Relaxed surfaces of Ca4Bi2O9 (P-3c1)

Miller indices refer to the conventional cell with roughly a = 5.8 Å, c = 15.3 Å. A slab's termination, or an adsorbate's site, needn't be the most stable one. Unless it was free, the lattice is the bulk crystal's, which may come from another functional.

A (02-23) slab (20 Bi, 40 Ca and 90 O atoms), relaxed in r2SCAN+rVV10:
150
Lattice="5.7387 0 0 -2.8693 33.5662 0 0 0 27.4342" pbc="T T F"
O 3.511 11.792 7.31
Ca -0.064 11.149 7.554
O -0.915 14.669 7.741
Bi 2.97 13.828 8.022
O 1.495 9.617 8.207
O 3.739 17.818 8.194
Ca -0.116 16.819 8.304
Ca 2.94 19.763 8.618
O -0.757 20.856 8.603
O 1.296 12.446 8.654
O 1.768 15.298 8.907
O -1.841 23.652 9.002
Ca 0.036 8.028 9.07
Bi 2.778 10.878 9.198
O 3.83 7.063 9.323
O 4.701 10.102 9.344
Bi -0.089 22.725 9.328
O -0.837 26.698 9.449
O 1.103 18.487 9.454
Ca 3.001 25.744 9.561
O 3.695 12.918 9.783
Ca 0.026 13.951 9.776
O 1.549 21.338 9.773
O -2.139 29.682 9.834
Ca -0.071 28.651 9.877
Ca 2.883 16.98 10.086
O 1.147 24.191 10.05
O -1.046 32.468 10.149
O 0.808 1.928 10.432
O -0.745 16.049 10.501
Bi 0.005 19.861 10.498
Bi 2.941 31.565 10.516
Ca 2.744 1.015 10.677
O 1.767 27.356 10.736
Ca 0.031 3.929 10.816
O 2.04 5.019 10.774
O 3.821 19.199 10.771
O 1.114 7.939 10.984
Ca 2.854 22.792 10.98
O 1.305 30.198 11.013
Bi 2.957 6.927 11.126
O 2.104 10.902 11.141
O -0.749 21.933 11.129
O 1.701 33.049 11.166
Ca -0.01 25.872 11.354
Ca -0.007 10.017 11.594
O 3.946 2.688 11.723
O 3.604 24.923 11.752
Bi 2.854 28.747 11.772
O 4.463 5.516 11.909
Ca 2.895 12.993 11.946
O 0.828 13.984 11.898
O -0.963 28.067 12.032
O 4.041 8.448 12.098
O 1.847 16.881 12.221
Ca -0.014 31.684 12.179
O -2.151 30.81 12.346
Ca -0.001 1.188 12.405
Bi 0.013 15.973 12.413
O 0.77 19.857 12.411
Bi 2.861 4.184 12.64
O 4.654 11.665 12.775
Ca 2.864 18.971 12.839
O 2.124 0.248 12.856
O 0.981 3.378 12.942
Ca 0.06 7.063 12.919
O 2.183 6.256 13.13
O 4.216 14.523 13.058
O 2.092 22.86 13.123
Ca 2.887 10.03 13.31
Ca -0.006 21.953 13.273
O -1.111 17.404 13.376
O 1.001 25.771 13.496
Bi 2.847 24.88 13.667
O 2.095 28.745 13.681
O 0.774 9.236 13.753
Bi 0.023 13.101 13.767
O 1.869 12.21 13.938
O -1.758 20.577 14.058
Ca -0.018 27.952 14.124
Ca 2.875 16.028 14.161
O 0.778 15.122 14.311
O 0.686 31.725 14.304
O -1.347 23.459 14.377
O 4.758 1.037 14.492
Ca 2.809 30.918 14.516
O 3.615 4.167 14.578
Ca 0.005 19.01 14.595
O -1.785 26.316 14.659
Bi 2.878 0.231 14.795
Ca 0.001 3.227 15.029
O 2.099 18.124 15.024
Bi 2.856 22.008 15.021
O 5.02 7.171 15.088
O 1.022 21.101 15.213
Ca 2.883 6.297 15.255
O -1.171 29.533 15.336
O 3.832 9.914 15.402
O 2.041 23.997 15.536
Ca -0.025 24.988 15.488
O -1.594 32.465 15.525
O 1.793 1.727 15.711
Bi 0.015 9.234 15.663
O -0.735 13.058 15.682
Ca 2.877 27.964 15.84
Ca 2.88 12.11 16.08
O 1.168 4.933 16.268
O 3.619 16.048 16.305
O 0.765 27.079 16.293
Bi -0.088 31.054 16.309
O 1.565 7.783 16.421
Ca 0.016 15.189 16.454
O 1.755 30.042 16.45
Ca -0.031 0.486 16.618
O 1.102 10.625 16.699
O -0.952 18.782 16.663
O 0.829 32.962 16.661
Ca 2.995 3.4 16.758
Bi -0.072 6.416 16.919
Bi 2.864 18.12 16.936
O 3.614 21.933 16.933
O 4.931 2.487 17.002
O 3.915 5.513 17.285
Ca -0.014 21.001 17.348
O 1.723 13.79 17.384
O 5.008 8.3 17.6
Ca 2.94 9.33 17.557
O 1.32 16.643 17.661
Ca 2.843 24.03 17.658
O -0.826 25.063 17.651
Ca -0.132 12.237 17.873
O 3.707 11.283 17.985
O 1.766 19.494 17.98
Bi 2.958 15.256 18.106
O -1.832 27.879 18.09
O -0.961 30.918 18.111
Bi 0.091 27.103 18.236
O -1.028 14.329 18.432
Ca 2.833 29.953 18.364
O 1.101 22.683 18.527
O 3.626 17.125 18.831
Ca -0.07 18.218 18.816
O 1.573 25.535 18.78
Ca 2.986 21.162 19.13
O -0.87 20.163 19.24
O 1.374 28.364 19.228
Bi -0.101 24.154 19.412
O -1.954 23.313 19.693
Ca 2.934 26.832 19.881
O -0.642 26.189 20.125

A (10-15) slab (16 Bi, 32 Ca and 72 O atoms), relaxed in r2SCAN+rVV10:
120
Lattice="5.7387 0 0 2.8693 29.0444 0 0 0 27.2088" pbc="T T F"
O 6.776 27.003 7.444
O 3.854 25.814 8.198
Ca 2.838 23.927 8.352
O 1.939 2.967 8.451
Ca 2.813 27.921 8.528
O 5.13 1.118 8.589
O 6.515 24.234 8.925
Bi 5.734 26.166 8.921
O 6.037 4.947 9.247
O 2.183 10.785 9.278
Bi 5.851 2.855 9.388
Ca 2.977 1.18 9.454
O 6.24 13.362 9.727
O 4.886 28.085 9.678
O 4.814 9.009 9.804
O 3.738 22.493 9.828
Ca 2.623 4.736 9.855
Ca 5.749 6.947 10.028
Ca 5.803 11.051 10.019
O 5.089 16.993 10.058
O 7.306 26.989 10.28
O 4.038 3.104 10.37
O 2.184 7.485 10.48
Bi 2.956 9.391 10.536
Bi 5.799 15.138 10.637
O 6.727 21.205 10.62
Ca 2.698 13.058 10.683
Ca 5.683 23.372 10.879
O 1.187 2.067 10.951
Ca 2.99 17.427 11.04
Ca 5.685 19.333 10.95
O 5.034 25.642 10.956
O 2.034 15.345 11.16
O 3.917 11.281 11.389
O 3.531 19.641 11.403
Bi 2.802 21.654 11.429
O 3.634 0.512 11.662
O 4.642 5.979 11.677
Bi 5.743 27.653 11.672
Ca 2.863 25.853 11.789
O 1.301 10.279 11.875
O 4.55 14.235 11.975
O 1.811 4.806 12.125
O 7.734 23.589 12.099
Ca 2.89 2.638 12.416
O 6.913 18.086 12.41
Ca 5.755 0.886 12.507
O 3.896 27.834 12.567
O 3.521 8.977 12.679
O 4.408 22.398 12.673
Ca 2.852 6.745 12.807
O 2.103 12.89 12.989
O 3.98 17.099 12.993
Bi 5.742 5.011 13.112
O 6.879 26.752 13.141
Bi 2.839 10.961 13.227
O 4.975 3.147 13.296
Ca 5.706 9.17 13.434
Ca 2.909 15.091 13.44
O 2.099 21.24 13.469
O 0.77 7.085 13.74
Ca 5.699 13.234 13.769
Ca 2.902 19.155 13.775
O 3.633 25.178 13.913
Bi 5.769 17.364 13.982
O 1.729 1.573 14.068
Bi 2.866 23.314 14.097
O 4.628 11.226 14.215
O 6.505 15.435 14.22
Ca 5.756 21.58 14.402
O 4.2 5.927 14.536
O 5.087 19.348 14.53
O 4.712 0.491 14.642
Ca 2.853 27.439 14.702
O 1.695 10.239 14.799
Ca 5.718 25.687 14.793
O 0.874 4.736 15.11
O 6.797 23.519 15.084
O 4.058 14.09 15.234
O 7.307 18.047 15.334
Ca 5.745 2.472 15.42
Bi 2.865 0.672 15.537
O 3.966 22.346 15.532
O 4.974 27.813 15.546
Bi 5.806 6.671 15.78
O 5.077 8.684 15.806
O 4.691 17.044 15.82
O 6.574 12.98 16.049
Ca 5.618 10.898 16.168
O 3.574 2.683 16.253
Ca 2.925 4.953 16.33
Ca 2.923 8.992 16.258
O 7.421 26.258 16.258
Ca 5.91 15.267 16.526
O 1.881 7.12 16.589
Bi 2.809 13.187 16.572
Bi 5.652 18.934 16.672
O 6.424 20.84 16.728
O 4.57 25.221 16.839
O 1.302 1.336 16.929
O 3.519 11.332 17.15
Ca 2.805 17.274 17.19
Ca 2.859 21.379 17.18
O 4.87 5.832 17.38
O 3.794 19.316 17.405
Ca 5.985 23.59 17.354
O 3.722 0.24 17.53
O 2.368 14.963 17.482
Bi 2.757 25.47 17.821
Ca 5.631 27.145 17.755
O 6.425 17.54 17.93
O 2.571 23.378 17.961
Bi 2.874 2.159 18.288
O 2.093 4.091 18.284
O 3.478 27.207 18.62
Ca 0.056 0.404 18.681
O 6.669 25.358 18.758
Ca 5.77 4.398 18.856
O 4.754 2.511 19.011
O 1.832 1.322 19.765

A (10-14) slab (16 Bi, 32 Ca and 72 O atoms), relaxed in r2SCAN+rVV10 with the first 52 atoms held:
120
Lattice="5.7387 0 0 0 24.9256 0 0 0 26.8803" pbc="T T F"
O 3.641 1.773 11.315
O 2.097 14.236 11.315
O 2.106 5.679 11.428
O 3.876 10.017 11.438
O 3.633 18.142 11.428
O 1.862 22.48 11.438
Bi 2.869 3.794 11.771
Ca 2.869 7.956 11.781
Ca 2.869 12.141 11.821
Bi 2.869 16.257 11.771
Ca 2.869 20.419 11.781
Ca 2.869 24.604 11.821
Ca 0 2.037 12.193
Ca 0 6.222 12.234
Bi 0 10.384 12.244
Ca 0 14.5 12.193
Ca 0 18.685 12.234
Bi 0 22.847 12.244
O 4.732 4.161 12.576
O 0.764 8.499 12.586
O 1.007 16.624 12.576
O 4.975 20.962 12.586
O 4.967 12.405 12.7
O 0.772 24.868 12.7
O 1.771 3.106 13.374
O 3.968 15.569 13.374
O 1.544 11.339 13.506
O 4.195 23.801 13.506
O 3.968 7.108 13.638
O 1.771 19.571 13.638
O 4.967 10.272 14.313
O 0.772 22.735 14.313
O 4.975 1.715 14.426
O 1.007 6.053 14.436
O 0.764 14.178 14.426
O 4.732 18.516 14.436
Ca 0 3.993 14.779
Ca 0 8.178 14.819
Bi 0 12.294 14.769
Ca 0 16.455 14.779
Ca 0 20.64 14.819
Bi 0 24.756 14.769
Ca 2.869 2.258 15.232
Bi 2.869 6.42 15.242
Ca 2.869 10.536 15.191
Ca 2.869 14.721 15.232
Bi 2.869 18.883 15.242
Ca 2.869 22.999 15.191
O 1.862 0.198 15.574
O 3.633 4.535 15.584
O 3.876 12.66 15.574
O 2.106 16.998 15.584
O 4.118 7.286 7.632
O 1.62 19.749 7.632
O 1.731 2.358 7.711
O 4.008 14.821 7.711
O 0.667 5.816 8.486
O 5.071 18.279 8.486
O 4.759 1.458 8.554
O 5.187 9.762 8.588
O 0.98 13.921 8.554
O 0.552 22.225 8.588
Ca 0.072 3.586 8.666
Ca 5.666 16.049 8.666
Bi 5.666 7.729 8.865
Ca 5.652 12.013 8.894
Bi 0.073 20.191 8.865
Ca 0.087 24.476 8.894
Ca 2.855 6.037 9.115
Ca 2.884 18.5 9.115
Bi 2.904 1.883 9.238
Bi 2.835 14.346 9.238
Ca 3.008 10.053 9.29
Ca 2.731 22.516 9.29
O 3.522 12.347 9.534
O 2.216 24.81 9.534
O 1.821 8.162 9.604
O 3.918 20.625 9.604
O 3.684 3.925 9.687
O 2.055 16.388 9.687
O 1.321 2.85 10.53
O 4.578 7.149 10.501
O 4.417 15.313 10.53
O 1.161 19.612 10.501
O 1.101 11.115 10.672
O 4.637 23.577 10.672
O 2.129 8.455 15.7
O 3.61 20.918 15.7
O 1.088 11.627 16.411
O 4.651 24.09 16.411
O 4.416 7.312 16.524
O 1.323 19.775 16.524
O 1.175 3.116 16.678
O 4.564 15.578 16.678
O 2.014 6.289 17.334
O 3.725 18.752 17.334
O 3.804 2.086 17.484
O 3.545 10.308 17.503
O 1.935 14.549 17.484
O 2.193 22.771 17.503
Ca 2.763 0.081 17.644
Ca 2.976 12.544 17.644
Ca 2.983 4.297 17.761
Bi 2.832 8.322 17.777
Ca 2.756 16.76 17.761
Bi 2.907 20.785 17.777
Ca 5.651 10.678 18.137
Ca 0.088 23.141 18.137
Bi 5.705 2.439 18.196
Bi 0.034 14.902 18.196
Ca 5.669 6.683 18.388
Ca 0.069 19.145 18.388
O 0.976 8.78 18.47
O 4.763 21.243 18.47
O 0.705 0.48 18.632
O 5.034 12.943 18.632
O 5.101 4.387 18.75
O 0.638 16.85 18.75
O 3.928 7.767 19.331
O 1.81 20.229 19.331

A (11-25) slab (20 Bi, 40 Ca and 90 O atoms), relaxed in r2SCAN+rVV10 with the first 58 atoms held:
150
Lattice="9.9397 0 0 4.9698 20.7828 0 0 0 25.2828" pbc="T T F"
Bi 9.94 3.053 10.735
O 9.94 5.264 10.711
O 9.746 8.644 10.712
Bi 4.97 7.324 10.844
O 6.679 8.476 10.888
O 11.649 18.804 10.955
O 4.776 18.635 11.131
Ca 6.626 20.032 11.072
Ca 6.626 3.576 11.234
O 8.424 18.572 11.198
O 6.486 1.205 11.419
Ca 8.283 16.202 11.383
O 10.133 1.142 11.486
Ca 13.253 20.528 11.545
O 3.26 0.974 11.662
O 8.23 11.302 11.729
Bi 9.94 12.454 11.773
O 5.163 11.133 11.905
O 4.97 14.514 11.906
Bi 4.97 16.725 11.882
O 11.456 11.07 11.971
Ca 11.596 8.651 12.11
Ca 6.626 12.977 12.272
O 8.603 14.132 12.307
O 11.277 14.132 12.307
O 1.337 3.665 12.386
O 8.603 3.665 12.386
Ca 3.313 4.82 12.421
Ca 8.283 9.146 12.583
O 8.424 6.727 12.722
Bi 4.97 1.072 12.811
O 4.97 3.283 12.786
O 4.776 6.663 12.788
Bi 9.94 5.343 12.92
O 1.71 6.495 12.964
O 6.679 16.823 13.031
Ca 11.596 18.052 13.148
O 9.746 16.655 13.207
Ca 1.657 1.595 13.31
O 13.393 16.591 13.274
Ca 13.253 14.221 13.459
O 6.486 20.007 13.495
Ca 8.283 18.547 13.621
O 10.133 19.944 13.562
O 13.2 19.776 13.738
O 3.26 9.321 13.805
Bi 4.97 10.473 13.849
O 6.486 9.089 14.047
O 10.133 9.153 13.981
O 9.94 12.533 13.982
Bi 9.94 14.744 13.958
Ca 6.626 6.67 14.186
Ca 11.596 10.996 14.348
O 3.633 12.151 14.383
O 6.307 12.151 14.383
O 3.633 1.684 14.462
O 6.307 1.684 14.462
Ca 8.283 2.839 14.497
O 3.328 4.837 7.478
O 8.337 15.216 7.519
O 11.313 14.847 7.839
O 5.326 14.872 7.79
O 5.111 18.498 7.801
Bi 5.101 20.547 7.771
Bi 9.96 16.36 7.922
Ca 6.559 16.812 7.974
O 11.253 17.995 8.117
O 8.636 7.83 8.179
Ca 11.759 12.681 8.159
O 11.33 7.732 8.271
Ca 3.39 8.817 8.263
O 8.579 17.958 8.259
O 8.618 10.85 8.522
Ca 8.249 13.143 8.524
O 4.971 7.171 8.646
O 11.647 10.487 8.63
Bi 4.792 5.05 8.777
Bi 9.954 9.266 8.772
O 4.703 10.486 8.798
Ca 1.59 5.513 8.946
O 1.72 0.038 9.007
Ca 6.754 1.241 9.071
O 13.422 20.53 9.13
O 9.867 20.736 9.132
Ca 13.282 18.192 9.208
O 5.2 3.087 9.274
Ca 3.237 1.634 9.389
O 1.532 3.212 9.407
O 8.218 2.885 9.669
O 3.286 13.246 9.724
Bi 5.01 14.421 9.689
O 10.158 13.145 9.83
Bi 9.913 18.817 9.769
Ca 6.659 10.567 9.886
O 6.516 12.993 9.92
O 10.021 16.453 9.992
Ca 8.279 6.837 10.229
O 6.33 16.12 10.224
O 13.595 16.132 10.249
O 3.518 5.632 10.326
O 6.272 5.595 10.291
Ca 11.673 14.969 10.26
Ca 3.374 11.068 10.537
O 3.426 8.667 10.636
O 9.958 1.304 14.821
O 3.466 4.791 14.802
Ca 3.336 7.228 14.765
Bi 4.964 19.864 14.843
O 9.758 4.625 14.9
Bi 4.975 3.385 14.989
O 6.72 4.512 15.027
O 11.656 14.944 15.121
Ca 6.646 16.027 15.248
O 4.721 14.733 15.314
O 8.475 14.704 15.378
Ca 13.318 16.57 15.517
Ca 11.591 20.443 15.472
O 11.571 18.064 15.554
O 5.148 18.001 15.683
O 8.163 17.939 15.782
O 5.228 7.276 15.935
Bi 9.981 8.513 15.909
Ca 8.453 12.122 15.864
O 8.275 7.244 15.998
Bi 5.013 12.794 16.022
Ca 1.715 4.68 16.144
O 4.961 10.559 16.169
O 11.297 6.938 16.254
Ca 6.612 8.922 16.356
O 11.482 9.871 16.396
O 8.624 9.926 16.533
Ca 8.195 5.127 16.558
O 13.652 20.563 16.587
Ca 3.466 0.993 16.687
Bi 9.939 17.868 16.73
O 6.398 20.561 16.699
Bi 9.999 1.429 16.898
O 4.736 2.819 16.886
O 8.636 2.915 16.967
O 6.668 12.992 17.145
O 1.716 2.562 17.182
Ca 11.493 14.108 17.22
O 9.888 19.853 17.16
O 3.388 12.741 17.333
Ca 6.541 18.353 17.412
Ca 3.175 10.539 17.482
O 9.702 13.089 17.485
O 6.712 16.289 17.56
Ca 8.139 14.647 17.755
O 10.226 16.215 17.817
